Relaxed surfaces of Sc2Ta3Ge4 (P21/c)

Miller indices refer to the conventional cell with roughly a = 6.9 Å, b = 7.0 Å, c = 6.8 Å, beta = 109.6°. A slab's termination, or an adsorbate's site, needn't be the most stable one. Unless it was free, the lattice is the bulk crystal's, which may come from another functional.

A (100) slab (16 Ge, 8 Sc and 12 Ta atoms), relaxed in r2SCAN:
36
Lattice="6.8233 0 0 0 6.9862 0 0 0 26.9937" pbc="T T F"
Ge 1.214 3.647 7.453
Ge 4.625 6.833 7.453
Sc 2.271 1.109 8.166
Sc 5.683 2.384 8.166
Ta 3.294 4.831 8.554
Ta 6.706 5.648 8.554
Ge 0.197 0.904 10.031
Ge 3.609 2.589 10.031
Ta 1.072 3.496 10.258
Ge 5.365 4.421 10.328
Ge 1.953 6.058 10.328
Ta 4.483 6.983 10.258
Ta 2.245 1.258 11.805
Ta 5.656 2.235 11.805
Sc 3.356 4.689 12.269
Sc 6.768 5.79 12.269
Ge 4.522 0.217 12.983
Ge 1.11 3.276 12.983
Ge 5.484 3.71 14.01
Ge 2.072 6.769 14.01
Sc 6.65 1.196 14.725
Sc 3.238 2.297 14.725
Ta 0.938 4.751 15.188
Ta 4.35 5.728 15.188
Ta 2.111 0.003 16.736
Ge 4.641 0.928 16.666
Ge 1.229 2.565 16.666
Ta 5.523 3.49 16.736
Ge 2.985 4.397 16.962
Ge 6.397 6.082 16.962
Ta 6.712 1.338 18.439
Ta 3.3 2.155 18.439
Sc 0.911 4.602 18.828
Sc 4.323 5.877 18.828
Ge 1.969 0.153 19.541
Ge 5.38 3.34 19.541

A (110) slab (48 Ge, 24 Sc and 36 Ta atoms), relaxed in r2SCAN:
108
Lattice="9.8799 0 0 3.247 13.2547 0 0 0 29.2683" pbc="T T F"
Sc 4.912 3.286 7.84
Ta 9.759 10.397 7.754
Ge 6.934 1.392 7.897
Ge 8.66 8.034 7.88
Sc 6.49 9.927 7.862
Ge 2.832 1.479 7.983
Ge 4.498 8.067 7.963
Sc 11.506 7.795 8.311
Sc 9.836 1.227 8.366
Ge 8.076 11.918 8.91
Ge 6.502 5.197 9.011
Ge 11.563 10.136 9.529
Ta 10.488 12.656 9.504
Ta 4.074 6.086 9.59
Ta 8.87 6.053 9.59
Ta 5.675 12.731 9.591
Ge 9.918 3.512 9.686
Ta 4.937 1.166 9.873
Ta 6.571 7.754 9.861
Ge 1.586 5.577 9.962
Ge 3.207 12.215 9.968
Ta 7.471 2.903 10.077
Ta 2.576 3.022 10.137
Ta 4.188 9.625 10.124
Ta 9.036 9.485 10.16
Ge 5.008 3.767 10.622
Ge 6.616 10.392 10.62
Sc 9.85 1.256 11.595
Sc 11.458 7.866 11.581
Ge 6.928 0.693 11.694
Ge 2.989 0.779 11.702
Ge 4.61 7.409 11.695
Ge 8.548 7.273 11.758
Ta 3.277 5.122 12.247
Sc 6.523 5.485 12.178
Ta 4.891 11.747 12.233
Sc 8.174 12.109 12.163
Sc 9.907 4.795 12.349
Sc 11.511 11.413 12.3
Ge 7.893 2.96 12.74
Ge 3.548 9.478 12.741
Ge 1.948 2.853 12.767
Ge 9.541 9.579 12.773
Sc 4.952 2.347 12.963
Sc 6.575 8.974 12.967
Ge 1.607 6.449 13.927
Ge 3.216 13.07 13.913
Ta 2.384 0.642 14.286
Ta 7.385 0.736 14.307
Ta 4.021 7.268 14.277
Ta 9.02 7.367 14.339
Ge 4.957 4.678 14.399
Ge 6.577 11.31 14.379
Ta 9.88 2.42 14.634
Ta 11.503 9.048 14.634
Ge 4.923 0.162 14.87
Ge 6.55 6.785 14.889
Ta 4.107 10.728 14.929
Ta 2.495 4.104 14.961
Ta 7.495 4.199 14.982
Ta 9.105 10.828 14.991
Ge 11.52 11.646 15.341
Ge 9.911 5.026 15.355
Sc 4.927 2.494 16.305
Sc 6.551 9.122 16.302
Ge 1.987 1.88 16.529
Ge 7.932 1.988 16.501
Ge 3.586 8.516 16.495
Ge 9.578 8.617 16.527
Sc 9.853 0.045 16.919
Ta 8.236 6.349 17.035
Sc 11.496 6.682 16.969
Ta 9.85 12.973 17.021
Sc 4.953 5.986 17.105
Sc 6.604 12.61 17.09
Ge 4.578 10.823 17.51
Ge 2.951 4.148 17.575
Ge 6.89 4.061 17.567
Ge 8.517 10.686 17.574
Sc 9.91 3.585 17.674
Sc 11.549 10.23 17.687
Ge 4.872 1.074 18.647
Ge 6.511 7.704 18.649
Ta 7.303 1.819 19.131
Ta 8.939 8.47 19.144
Ta 4.091 8.61 19.109
Ta 2.408 1.937 19.191
Ge 9.92 5.88 19.3
Ge 11.541 12.519 19.307
Ta 4.943 3.675 19.395
Ta 6.556 10.341 19.408
Ge 9.842 1.329 19.582
Ta 7.452 5.365 19.677
Ge 11.444 7.959 19.739
Ta 4.257 12.042 19.679
Ta 9.052 12.009 19.678
Ta 2.638 5.439 19.764
Ge 6.625 12.898 20.258
Ge 5.05 6.178 20.359
Sc 9.924 3.614 20.902
Sc 11.501 10.301 20.957
Ge 7.048 3.362 21.286
Ge 8.629 10.029 21.306
Sc 4.968 1.555 21.429
Ge 2.945 3.448 21.371
Sc 6.636 8.169 21.406
Ge 4.467 10.061 21.389
Ta 3.368 7.698 21.515

A (011) slab (24 Ge, 12 Sc and 18 Ta atoms), relaxed in r2SCAN:
54
Lattice="6.9861 0 0 2.296 9.4917 0 0 0 29.1207" pbc="T T F"
Ge 7.087 8.915 7.419
Ta 6.765 0.865 8.082
Sc 1.154 4.171 8.227
Ge 5.681 3.118 8.628
Sc 4.634 8.321 8.653
Ge 3.314 5.9 8.881
Ge 2.195 1.613 8.976
Ta 8.102 7.459 9.373
Ta 4.71 0.83 9.825
Ta 5.844 5.522 9.818
Ta 3.551 3.532 10.183
Ge 2.564 9.38 10.437
Ge 1.431 5.051 10.737
Ge 6.074 8.001 10.906
Sc 7.026 2.697 11.121
Sc 3.516 6.951 11.639
Ta 2.418 0.664 11.759
Ge 4.524 2.08 12.216
Ge 4.884 4.624 12.173
Ta 6.954 6.074 12.59
Sc 8.162 9.225 12.775
Sc 2.371 3.993 13.283
Ge 5.634 8.213 13.44
Ge 0.969 1.674 13.67
Ge 2.106 6.749 13.985
Ta 5.833 3.163 14.249
Ta 3.542 1.189 14.56
Ta 4.69 5.934 14.56
Ta 3.547 8.706 14.872
Ge 7.274 5.12 15.135
Ge 6.115 0.703 15.45
Ge 3.746 3.656 15.681
Sc 7.009 7.876 15.838
Sc 1.218 2.643 16.346
Ta 2.426 5.794 16.531
Ge 2.561 0.297 16.905
Ge 4.496 7.245 16.948
Ta 4.666 1.713 17.362
Sc 5.864 4.918 17.481
Sc 2.354 9.171 18
Ge 3.307 3.868 18.215
Ge 7.949 6.818 18.383
Ge 6.816 2.489 18.684
Ta 5.829 8.337 18.938
Ta 2.374 1.547 19.296
Ta 3.536 6.347 19.303
Ta 1.278 4.41 19.748
Ge 4.889 0.764 20.144
Ge 6.066 5.969 20.239
Sc 4.746 3.547 20.467
Ge 3.699 8.751 20.493
Sc 8.227 7.698 20.894
Ta 7.306 1.512 21.039
Ge 2.293 2.954 21.702

A (11-3) slab (40 Ge, 20 Sc and 30 Ta atoms), relaxed in r2SCAN:
90
Lattice="9.8799 0 0 -3.3163 14.6775 0 0 0 27.0513" pbc="T T F"
Sc -1.638 13.303 7.72
Ge 6.643 6.074 8.619
Ge -1.777 10.752 8.681
Ge 3.649 3.401 9.04
Sc 3.24 9.072 8.97
Ge -0.311 3.434 9.107
Ge 1.7 6.733 9.091
Ge 6.28 14.306 9.127
Ta 0.552 11.725 9.187
Ta 5.656 11.751 9.202
Ta 1.643 1.54 9.299
Ta 0.012 8.854 9.289
Ge 0.258 14.28 9.268
Ge 3.153 12.1 9.489
Sc 6.648 3.391 9.616
Ta 4.24 5.96 9.574
Ta -0.856 6.015 9.67
Sc 6.613 8.711 9.691
Sc 1.688 4.341 10.925
Ge 1.751 10.195 10.871
Ta 3.993 1.529 11.021
Ta 9.053 1.504 10.954
Ge 6.554 0.827 11.069
Sc -1.664 13.44 11.086
Ge 4.554 7.882 11.229
Ta 4.931 13.329 11.301
Ge 4.62 4.073 11.375
Ta 6.593 5.977 11.382
Ge -1.303 7.869 11.363
Ge 8.625 4.073 11.506
Ge 6.669 11.095 11.462
Ta -0.694 10.469 11.596
Ta 4.167 10.454 11.687
Sc 1.659 13.214 11.664
Sc 1.64 7.612 11.784
Ge 1.608 1.741 11.908
Ge -3.246 14.673 12.994
Ta 4.086 5.945 13.106
Sc 6.553 8.737 13.084
Sc 6.592 3.25 13.158
Ta -0.887 5.972 13.261
Ge -0.317 12.324 13.419
Ge 3.601 12.302 13.427
Ge 5.014 0.911 13.478
Ta 3.316 3.088 13.526
Ta 1.658 10.427 13.526
Ge 1.619 5.265 13.573
Ge 3.634 8.53 13.632
Ge -0.284 8.552 13.624
Ta 7.52 0.204 13.791
Ta 2.547 0.231 13.946
Sc 0.041 2.927 13.893
Sc 6.644 12.117 13.967
Ge 6.563 6.181 14.057
Ge 5.025 4.435 15.143
Sc 1.677 13.242 15.267
Sc 1.658 7.64 15.387
Ta -0.85 10.4 15.365
Ge 7.888 2.104 15.545
Ta 4.011 10.385 15.455
Ge 6.528 9.759 15.589
Ta 0.04 0.2 15.669
Ge 2.013 2.103 15.676
Ge 4.62 12.985 15.688
Ta -1.614 7.525 15.75
Ge -1.237 12.972 15.822
Ta 2.64 4.647 16.03
Ge 0.079 5.349 15.982
Sc 4.98 7.414 15.966
Sc 4.945 1.835 16.127
Ta 7.46 4.673 16.098
Ge 1.565 10.659 16.18
Ta 7.489 0.161 17.382
Sc -0.015 2.786 17.436
Sc 6.584 12.143 17.361
Ta 2.393 0.217 17.478
Ge 0.164 8.754 17.562
Ta 4.99 4.636 17.753
Ge 3.059 6.574 17.784
Ta 7.541 9.103 17.849
Ta 3.304 12 17.763
Ge 6.944 2.742 17.945
Ge 6.916 6.548 17.924
Ta 2.765 9.129 17.864
Ge 2.984 2.776 18.011
Ge 1.617 14.121 17.96
Sc 0.076 11.782 18.082
Ge -0.01 0.103 18.432
Ge 5.094 10.102 18.371
Sc 4.954 7.551 19.332
